Relaxed surfaces of BRu2 (P42/mnm)

Miller indices refer to the conventional cell with roughly a = 5.0 Å, c = 2.9 Å. A slab's termination, or an adsorbate's site, needn't be the most stable one. Unless it was free, the lattice is the bulk crystal's, which may come from another functional.

A (210) slab (20 B and 40 Ru atoms), relaxed in r2SCAN with the first 20 atoms held:
60
Lattice="5.6806 0 0 2.8403 11.2769 0 0 0 25.0515" pbc="T T F"
B 4.26 10.149 11.075
B 7.101 10.149 11.075
Ru 4.26 8.213 11.721
Ru 7.101 8.213 11.721
Ru 2.84 2.901 11.884
Ru 5.681 2.901 11.884
B 2.84 6.766 12.203
B 5.681 6.766 12.203
Ru 2.84 10.632 12.522
Ru 5.681 10.632 12.522
Ru 1.42 5.319 12.685
Ru 4.26 5.319 12.685
B 1.42 3.383 13.331
B 4.26 3.383 13.331
Ru 1.42 1.447 13.976
Ru 4.26 1.447 13.976
Ru 2.84 7.412 14.139
Ru 5.681 7.412 14.139
B 0 0 14.458
B 2.84 0 14.458
B 2.845 9.218 7.427
B 5.686 9.216 7.436
Ru 4.264 10.713 7.834
Ru 7.106 10.72 7.834
Ru 4.26 7.798 7.949
Ru 7.106 7.802 7.942
Ru 2.845 1.603 8.072
Ru 5.695 1.602 8.07
Ru 2.839 4.141 8.145
Ru 5.683 4.138 8.137
B 4.259 5.716 8.374
B 7.099 5.721 8.38
Ru 2.846 9.464 9.664
Ru 5.682 9.474 9.663
B 2.862 2.683 9.812
B 5.682 2.688 9.809
Ru 2.841 6.701 9.902
Ru 5.688 6.7 9.923
Ru 1.432 0.848 10.134
Ru 4.27 0.845 10.123
Ru 1.415 4.439 10.248
Ru 4.269 4.438 10.25
Ru 4.319 9.515 14.378
Ru 7.125 9.55 14.529
Ru 2.889 4.29 14.725
Ru 5.647 4.26 14.776
Ru 4.223 6.244 16.136
Ru 5.205 1.482 16.192
Ru 7.129 6.758 16.191
Ru 5.184 8.538 16.507
Ru 3.163 10.335 16.498
Ru 5.97 11.038 16.452
Ru 1.498 3.126 16.592
B 3.109 8.09 16.609
B 7.249 8.948 16.721
B 1.531 1.02 16.821
B 2.468 4.981 16.819
B 6.088 4.967 16.811
B 3.151 1.83 16.992
Ru 4.214 3.71 16.954

A (101) slab (10 B and 20 Ru atoms), relaxed in r2SCAN with the first 10 atoms held:
30
Lattice="5.0432 0 0 0 5.788 0 0 0 25.7355" pbc="T T F"
Ru 1.443 1.53 11.101
Ru 1.078 4.424 11.101
Ru 3.965 2.545 12.16
Ru 3.6 5.439 12.16
B 2.522 1.287 12.868
B 0 4.181 12.868
Ru 1.078 0.03 13.576
Ru 1.443 2.924 13.576
Ru 3.6 1.045 14.634
Ru 3.965 3.939 14.634
B 0.098 0.997 7.64
B 2.424 3.891 7.64
Ru 3.21 1.956 7.717
Ru 4.355 4.85 7.717
Ru 0.687 2.816 8.4
Ru 1.835 5.71 8.4
Ru 4.415 0.686 9.773
Ru 3.15 3.58 9.773
B 5.006 2.724 10.306
B 2.559 5.618 10.306
B 2.484 2.745 15.43
B 0.037 5.639 15.43
Ru 0.629 1.889 15.962
Ru 1.893 4.783 15.962
Ru 3.208 2.652 17.336
Ru 4.356 5.546 17.336
Ru 1.833 0.619 18.018
Ru 0.688 3.513 18.018
B 4.946 1.578 18.095
B 2.619 4.472 18.095

A (310) slab (28 B and 56 Ru atoms), relaxed in r2SCAN with the first 28 atoms held:
84
Lattice="2.8403 0 0 0 31.8959 0 0 0 25.353" pbc="T T F"
Ru 1.42 7.743 11.082
Ru 1.42 23.691 11.082
Ru 1.42 0.231 11.312
Ru 1.42 16.179 11.312
Ru 0 13.671 11.764
Ru 0 29.619 11.764
B 0 1.595 11.994
B 1.42 9.569 11.994
B 0 17.543 11.994
B 1.42 25.517 11.994
Ru 0 5.466 12.225
Ru 0 21.414 12.225
Ru 1.42 2.959 12.676
Ru 1.42 18.907 12.676
Ru 1.42 11.394 12.907
Ru 1.42 27.342 12.907
Ru 0 8.887 13.359
Ru 0 24.835 13.359
B 1.42 4.784 13.589
B 0 12.758 13.589
B 1.42 20.732 13.589
B 0 28.706 13.589
Ru 0 0.682 13.82
Ru 0 16.63 13.82
Ru 1.42 14.123 14.271
Ru 1.42 30.071 14.271
Ru 1.42 6.61 14.502
Ru 1.42 22.558 14.502
B 0 15.661 7.294
B 0 31.609 7.294
Ru 0 4.119 8.182
Ru 0 20.067 8.182
B 1.42 2.49 8.272
B 1.42 18.438 8.272
Ru 0 14 8.498
Ru 0 29.948 8.498
Ru 1.42 0.305 8.556
Ru 1.42 6.521 8.633
Ru 1.42 9.571 8.559
B 0 11.232 8.619
Ru 1.42 16.252 8.556
Ru 1.42 22.469 8.633
Ru 1.42 25.519 8.559
B 0 27.18 8.619
B 0 8.026 9.281
B 0 23.974 9.281
Ru 0 2.163 9.943
Ru 1.42 12.225 9.855
Ru 0 18.111 9.943
Ru 1.42 28.173 9.855
B 1.42 14.446 10.035
B 1.42 30.394 10.035
B 0 6.241 10.186
B 0 22.189 10.186
Ru 1.42 4.382 10.287
Ru 1.42 20.33 10.287
Ru 0 10.177 10.641
Ru 0 26.125 10.641
Ru 0 4.031 14.911
Ru 0 19.979 14.911
B 0 7.964 15.186
B 0 23.912 15.186
B 1.42 0.119 15.255
Ru 0 11.547 15.29
B 1.42 16.067 15.255
Ru 0 27.495 15.29
Ru 1.42 9.413 15.803
Ru 1.42 25.361 15.803
Ru 1.42 2.084 16.068
Ru 1.42 18.032 16.068
Ru 0 15.232 16.487
Ru 0 31.18 16.487
Ru 1.42 13.1 16.776
Ru 1.42 29.047 16.776
Ru 1.42 4.929 16.889
Ru 1.42 20.877 16.889
B 0 3.296 17.004
Ru 0 7.182 17.007
B 0 19.244 17.004
Ru 0 23.13 17.007
B 1.42 11.033 17.246
B 1.42 26.981 17.246
Ru 0 9.649 17.962
Ru 0 25.597 17.962

A (111) slab (20 B and 40 Ru atoms), relaxed in r2SCAN with the first 14 atoms held:
60
Lattice="5.788 0 0 -2.7876 11.2354 0 0 0 25.5286" pbc="T T F"
B 3 2.18 11.653
B 1.607 7.798 11.653
Ru 0.349 4.254 12.604
Ru -1.045 9.872 12.604
Ru 1.364 1.524 12.764
Ru 3.243 3.927 12.764
B -1.287 5.534 12.764
Ru -0.03 7.142 12.764
Ru 1.849 9.545 12.764
B -2.681 11.152 12.764
Ru 4.258 1.197 12.925
Ru 2.864 6.815 12.925
B 1.607 3.271 13.875
B 0.213 8.888 13.875
Ru 3.408 0.202 7.689
B 0.099 9.123 7.807
B 1.585 3.522 8.149
B 2.552 11.039 8.089
Ru 3.492 2.651 8.39
Ru 2.983 5.155 8.39
Ru 1.949 8.981 8.556
Ru -1.448 10.136 8.595
Ru 0.685 1.626 8.744
Ru -0.283 4.328 8.658
Ru -0.67 7.368 8.72
B 3.038 7.225 8.879
B 4.523 0.968 9.25
Ru 1.368 6.448 10.123
Ru 2.63 0.747 10.233
Ru 2.017 3.728 10.331
Ru 0.465 9.117 10.504
B 0.153 4.635 10.56
B -1.287 10.183 10.569
Ru 4.818 2.655 10.697
Ru 4.059 5.667 10.702
Ru 2.605 11.008 10.685
Ru 3.559 8.232 10.755
Ru 0.608 0.061 14.843
Ru -0.346 2.837 14.773
Ru -0.846 5.402 14.826
Ru -1.605 8.414 14.831
B 4.5 0.886 14.959
Ru 2.748 1.952 15.025
B 3.061 6.434 14.968
Ru 1.196 7.341 15.198
Ru 0.583 10.322 15.296
Ru 1.846 4.621 15.406
B -1.31 10.101 16.279
B 0.176 3.843 16.649
Ru 3.883 3.701 16.808
Ru 2.528 9.443 16.784
Ru 4.662 0.933 16.934
Ru 3.497 6.74 16.87
Ru 1.265 2.088 16.973
Ru 0.23 5.913 17.138
Ru -0.279 8.418 17.139
B 0.661 0.029 17.439
B 1.628 7.546 17.379
B 3.115 1.946 17.721
Ru -0.195 10.867 17.839
